Relaxed point defects in ZrIr3 (Pm-3m)

Each is one defect in a periodic cell, named by the atoms that it adds and removes. Nearby atoms may have rearranged, and its site needn't be the most stable one. Unless it was free, the lattice is the bulk crystal's, which may come from another functional.

One Zr vacancy (Ir36Zr11), relaxed in r2SCAN:
47
Lattice="3.9552 7.9104 3.9552 3.9552 3.9552 -7.9104 -7.9104 3.9552 3.9552" pbc="T T T"
Ir 2.041 3.955 -5.996
Ir 3.954 5.879 -5.991
Ir 1.978 1.978 -3.955
Zr 0.003 3.955 -3.958
Ir 1.981 5.942 -3.959
Ir -2.036 5.992 -3.951
Zr -0.001 7.912 -3.954
Zr 3.984 7.91 -3.984
Ir 5.991 9.942 -3.954
Ir -1.978 3.955 -1.978
Ir 1.985 3.957 -1.978
Ir -0.001 5.935 -1.972
Ir 3.955 5.933 -1.978
Ir -3.951 5.992 -2.036
Ir -2.034 7.914 -2.034
Ir 1.991 7.91 -1.991
Ir -0.001 9.884 -1.967
Ir 3.959 9.879 -1.981
Ir 1.978 11.864 -1.985
Zr -3.958 3.955 0.003
Zr -0.002 3.956 -0.002
Ir -1.972 5.935 -0.001
Ir 1.967 5.937 0.001
Zr -3.954 7.912 -0.001
Zr 0 7.91 0
Zr 3.954 7.909 0.001
Ir -1.967 9.884 -0.001
Ir 1.972 9.886 0.001
Zr 0.002 11.865 0.002
Ir -3.955 1.978 1.978
Ir -5.996 3.955 2.041
Ir -1.978 3.957 1.985
Ir 1.978 3.955 1.978
Ir -3.959 5.942 1.981
Ir 0.001 5.937 1.967
Ir -1.991 7.91 1.991
Ir 2.034 7.907 2.034
Ir 3.951 9.829 2.036
Ir 0.001 9.886 1.972
Ir -1.985 11.864 1.978
Ir -5.991 5.879 3.954
Ir -1.978 5.933 3.955
Zr -3.984 7.91 3.984
Zr 0.001 7.909 3.954
Ir 2.036 9.829 3.951
Ir -1.981 9.879 3.959
Ir -3.954 9.942 5.991

One Ir vacancy (Ir35Zr12), relaxed in r2SCAN:
47
Lattice="3.9552 7.9104 3.9552 3.9552 3.9552 -7.9104 -7.9104 3.9552 3.9552" pbc="T T T"
Zr 3.952 4.005 -7.859
Ir 1.972 1.985 -3.954
Ir -1.983 5.941 -3.951
Ir 1.938 5.933 -3.971
Zr 0 7.91 -3.955
Zr 3.959 7.86 -4.006
Ir 1.983 9.88 -3.96
Ir 5.933 9.888 -3.955
Ir -0.003 1.977 -1.953
Ir -1.976 3.96 -1.97
Ir 1.978 3.955 -1.978
Ir 0.002 5.918 -1.959
Ir 3.958 5.934 -2.002
Ir -3.957 5.96 -1.976
Ir -1.937 7.927 -1.976
Ir 1.994 7.911 -1.984
Ir -0.008 9.89 -1.973
Ir 3.958 9.874 -1.995
Ir -1.929 11.855 -1.977
Ir 1.978 11.866 -1.978
Ir 5.884 11.876 -1.978
Zr 0.001 3.91 0.044
Ir -1.978 5.933 0
Ir 1.983 5.926 -0.001
Zr 0.023 7.895 0.009
Zr 3.955 7.91 0
Zr -3.957 7.956 -0.044
Ir -1.924 9.887 -0.006
Ir 1.984 9.887 0.001
Zr 0.019 11.879 0.014
Zr 3.936 11.856 0.011
Ir -3.947 1.975 1.973
Ir -2.018 3.938 1.976
Ir -3.957 5.948 1.959
Ir 0.002 5.906 1.976
Ir -1.979 7.906 1.97
Ir 1.982 7.905 1.982
Ir 0 9.888 1.978
Ir -1.982 11.871 1.973
Zr -3.936 7.92 3.944
Zr -0.019 7.897 3.941
Zr -0.023 11.881 3.947
Ir -5.893 5.933 3.971
Ir -1.984 9.889 3.954
Ir 1.924 9.889 3.961
Ir -1.994 11.865 5.939
Ir -3.958 9.902 5.95
